Relaxed point defects in ZnInAsSe (R3m)

Each is one defect in a periodic cell, named by the atoms that it adds and removes. Nearby atoms may have rearranged, and its site needn't be the most stable one. Unless it was free, the lattice is the bulk crystal's, which may come from another functional.

Na in place of one Zn atom (As24In24NaSe24Zn23, charge -1), relaxed in r2SCAN+rVV10:
96
Lattice="12.519 7.2278 0 12.519 -7.2278 0 -4.173 4.8185 -13.5197" pbc="T T T"
Zn 4.174 4.81 -13.512
Zn 12.516 4.817 -13.515
As 8.333 -2.418 -11.187
As 2.08 1.194 -11.101
As 6.272 1.195 -11.102
As 10.406 1.191 -11.109
As 14.6 1.196 -11.1
As -0.02 4.792 -11.119
As 4.163 4.808 -11.093
As 8.346 4.815 -11.112
As 12.511 4.81 -11.096
As 16.693 4.798 -11.106
As 6.244 8.437 -11.097
As 10.436 8.443 -11.104
In 8.343 -0.076 -10.2
In 4.18 -0.014 -10.225
In 12.504 -0.022 -10.242
In -2.148 3.641 -10.206
In 2.068 3.607 -10.206
In 6.266 3.603 -10.215
In 10.426 3.593 -10.206
In 14.608 3.61 -10.202
In 18.822 3.636 -10.204
In 4.174 7.22 -10.195
In 8.347 7.23 -10.226
In 12.509 7.224 -10.197
Se 4.163 -0.005 -7.562
Se 12.509 -0.035 -7.578
Se 6.281 3.627 -7.563
Se 8.351 7.222 -7.562
Se 10.434 -3.632 -7.543
Se 8.34 0.004 -7.533
Se 16.683 -0.014 -7.537
Se 2.077 3.595 -7.549
Se 10.429 3.608 -7.55
Se 14.593 3.599 -7.546
Se 18.74 3.611 -7.547
Se 12.52 7.218 -7.542
Zn 6.249 -1.204 -6.761
Zn 10.419 -1.224 -6.763
Zn 14.593 -1.223 -6.766
Zn 4.192 2.415 -6.814
Zn 8.347 2.405 -6.755
Zn 12.509 2.37 -6.807
Zn 16.674 2.395 -6.752
Zn 20.84 2.414 -6.803
Zn 6.268 6.029 -6.759
Zn -0.012 2.397 -6.738
Zn 10.432 6.015 -6.747
Zn 14.601 6.011 -6.748
As 4.21 2.426 -4.411
As 12.512 2.354 -4.401
As 20.825 2.421 -4.397
As 12.513 -4.851 -4.319
As 6.244 -1.206 -4.34
As 10.428 -1.227 -4.343
As 14.596 -1.224 -4.345
As 18.789 -1.205 -4.339
As 8.353 2.411 -4.337
As 16.674 2.405 -4.334
As 10.445 6.023 -4.326
As 14.582 6.022 -4.326
In 16.701 -2.414 -3.453
In 2.147 1.229 -3.468
In 12.515 4.74 -3.453
In 8.333 -2.418 -3.444
In 12.515 -2.436 -3.435
In 6.264 1.207 -3.447
In 10.433 1.182 -3.443
In 14.596 1.184 -3.441
In 18.771 1.207 -3.441
In 22.891 1.224 -3.447
In 8.36 4.819 -3.427
In 16.677 4.818 -3.436
Se 2.364 1.358 -0.869
Se 12.515 4.523 -0.854
Se 8.293 -2.377 -0.792
Se 12.517 -2.437 -0.785
Se 16.745 -2.372 -0.799
Se 10.422 1.133 -0.793
Se 14.612 1.135 -0.794
Se 6.324 1.227 -0.797
Se 18.718 1.221 -0.792
Se 22.706 1.334 -0.849
Se 8.363 4.82 -0.778
Se 16.675 4.82 -0.787
Na 12.551 7.235 -0.433
Zn 10.366 -3.589 -0.009
Zn 14.675 -3.573 -0.018
Zn 4.248 0.029 -0.023
Zn 12.519 -0.039 -0.01
Zn 20.796 0.027 -0.007
Zn 10.428 3.529 -0.002
Zn 14.602 3.537 -0.009
Zn 6.287 3.625 -0.002
Zn 18.748 3.622 -0.002
